Relaxed surfaces of CuLi3Ga4Si8O24 (P1)

Miller indices refer to the conventional cell with roughly a = 9.5 Å, b = 8.6 Å, c = 5.3 Å, alpha = 90.0°, beta = 110.0°, gamma = 90.0°. A slab's termination, or an adsorbate's site, needn't be the most stable one. Unless it was free, the lattice is the bulk crystal's, which may come from another functional.

A (100) slab (2 Cu, 8 Ga, 6 Li, 48 O and 16 Si atoms), relaxed in r2SCAN with the first 44 atoms held:
80
Lattice="5.2529 0 0 -0.0216 8.6272 0 0 0 31.9823" pbc="T T F"
O 3.872 1.508 11.458
O 1.266 2.877 11.453
O 3.99 4.226 11.62
O 1.433 0.123 11.685
O 2.59 6.348 11.693
O 5.229 6.598 11.696
Si 3.978 5.691 12.237
Si 1.369 7.262 12.251
Si 3.887 1.392 13.1
Si 1.266 2.948 13.096
O 0.032 2.038 13.64
O 2.657 2.303 13.655
O 1.25 4.427 13.694
O 3.863 8.541 13.702
O 3.974 5.77 13.878
O 1.344 7.18 13.89
Li 0.423 0.07 14.89
Li 3.038 4.262 14.889
Ga 0.405 5.61 14.908
Ga 3.026 7.346 14.916
O 2.098 5.755 15.937
O 4.72 7.196 15.934
O 4.779 4.363 16.045
O 2.142 8.586 16.063
O 3.913 1.924 16.2
O 1.283 2.394 16.206
Si 2.464 1.39 16.713
Si 5.086 2.937 16.706
Si 2.112 5.691 17.584
Si 4.732 7.245 17.58
O 0.655 6.228 18.081
O 3.298 6.683 18.091
O 5.019 0.062 18.227
O 2.415 4.268 18.244
O 2.493 1.481 18.36
O 5.101 2.889 18.353
Ga 4.164 1.328 19.396
Ga 1.544 3.028 19.394
Li 4.167 4.383 19.397
Cu 1.446 8.354 19.431
O 0.59 1.521 20.433
O 3.237 2.89 20.428
O 0.708 4.239 20.594
O 3.404 0.136 20.66
O 0.91 1.832 6.683
O 3.542 2.466 6.683
O 0.232 4.316 7.148
O 2.822 8.607 7.133
Si 2.371 1.534 7.341
Si 5 2.766 7.352
O 4.637 6.662 7.887
O 2.014 6.266 7.976
Si 3.197 7.377 8.121
Si 0.555 5.552 8.153
O 2.124 1.883 8.914
O 4.744 2.418 8.925
O 0.625 4.922 9.645
O 3.352 8.04 9.616
Ga 2.519 0.93 10.356
Ga 5.097 3.378 10.38
Cu 5.089 8.546 10.397
Li 2.175 4.551 10.681
O 4.627 6.382 20.688
O 2.011 6.594 20.689
Si 0.758 5.689 21.214
Si 3.4 7.29 21.229
Si 0.56 1.397 22.089
Si 3.191 2.966 22.085
O 1.976 2.022 22.647
O 4.601 2.343 22.663
O 3.13 4.418 22.747
O 0.771 5.638 22.835
O 3.398 7.332 22.85
O 0.494 8.572 22.754
Li 4.809 4.359 23.746
Li 2.174 8.613 23.744
Ga 2.581 5.924 23.936
Ga 5.205 7.043 23.931
O 4.169 5.806 24.833
O 1.539 7.161 24.828
